Relaxed crystal structures

Rb2Se3 (Cmc21), relaxed in PBE:
{"group": "Cmc2_1", "cell": {"a": 7.869, "b": 11.241, "c": 8.082}, "sites": [["Rb", "4a", 0, 0.0864, 0], ["Rb", "4a", 0, 0.4015, 0.2228], ["Se", "4a", 0, 0.2937, 0.6778], ["Se", "8b", 0.243, 0.3393, 0.8486]]}

RbSe (P-62m), relaxed in PBE:
{"group": "P-62m", "cell": {"a": 9.418, "c": 6.348}, "sites": [["Rb", "3f", 0.3129, 0, 0], ["Rb", "3g", 0.6477, 0, 0.5], ["Se", "2e", 0, 0, 0.3088], ["Se", "4h", "1/3", "2/3", 0.1924]]}

CsRbSe (F-43m), relaxed in PBE:
{"group": "F-43m", "cell": {"a": 8.328}, "sites": [["Rb", "4c", 0.25, 0.25, 0.25], ["Cs", "4d", 0.75, 0.75, 0.75], ["Se", "4a", 0, 0, 0]]}

Cs4Rb2Se3 (P42/mnm), relaxed in PBE:
{"group": "P4_2/mnm", "cell": {"a": 7.95, "c": 16.875}, "sites": [["Se", "2a", 0, 0, 0], ["Se", "4e", 0, 0, 0.3405], ["Rb", "4f", 0.3119, 0.3119, 0], ["Cs", "8j", 0.3131, 0.3131, 0.3324]]}

Rb2Se (P42/mnm), relaxed in PBE:
{"group": "P4_2/mnm", "cell": {"a": 7.702, "c": 5.43}, "sites": [["Se", "2a", 0, 0, 0], ["Rb", "4f", 0.3117, 0.3117, 0]]}

CsRbSe (P4/nmm), relaxed in PBE:
{"group": "P4/nmm", "origin": 2, "cell": {"a": 5.876, "c": 8.315}, "sites": [["Cs", "2a", 0.75, 0.25, 0], ["Rb", "2b", 0.75, 0.25, 0.5], ["Se", "2c", 0.25, 0.25, 0.2625]]}

CsRbSe (Pnma), relaxed in PBE:
{"group": "Pnma", "cell": {"a": 11.765, "b": 5.877, "c": 8.324}, "sites": [["Se", "4c", 0.1257, 0.25, 0.2661], ["Rb", "4c", 0.3745, 0.25, 1.01], ["Cs", "4c", 0.3772, 0.25, 0.5106]]}

Cs7Rb3Se5 (I-4m2), relaxed in PBE:
{"group": "I-4m2", "cell": {"a": 5.939, "c": 41.995}, "sites": [["Se", "2a", 0, 0, 0], ["Se", "4e", 0, 0, 0.201], ["Se", "4e", 0, 0, 0.4017], ["Rb", "2c", 0, 0.5, 0.25], ["Rb", "4f", 0, 0.5, 0.0494], ["Cs", "4f", 0, 0.5, 0.6496], ["Cs", "2d", 0, 0.5, 0.75], ["Cs", "4f", 0, 0.5, 0.1497], ["Cs", "4f", 0, 0.5, 0.5492]]}

Rb2Se (P63mc), relaxed in PBE:
{"group": "P6_3mc", "cell": {"a": 5.64, "c": 19.065}, "sites": [["Se", "2a", 0, 0, 0], ["Se", "2b", "1/3", "2/3", 0.2485], ["Rb", "2b", "1/3", "2/3", 0.0621], ["Rb", "2b", "1/3", "2/3", 0.4334], ["Rb", "2a", 0, 0, 0.312], ["Rb", "2b", "1/3", "2/3", 0.6835]]}

CsRbSe (R-3), relaxed in PBE:
{"group": "R-3", "cell": {"a": 15.935, "c": 14.005}, "sites": [["Se", "18f", 0.1296, 0.4047, 0.0041], ["Rb", "18f", 0.1312, 0.4161, 0.7654], ["Cs", "18f", 0.1574, 0.4447, 0.2668]]}
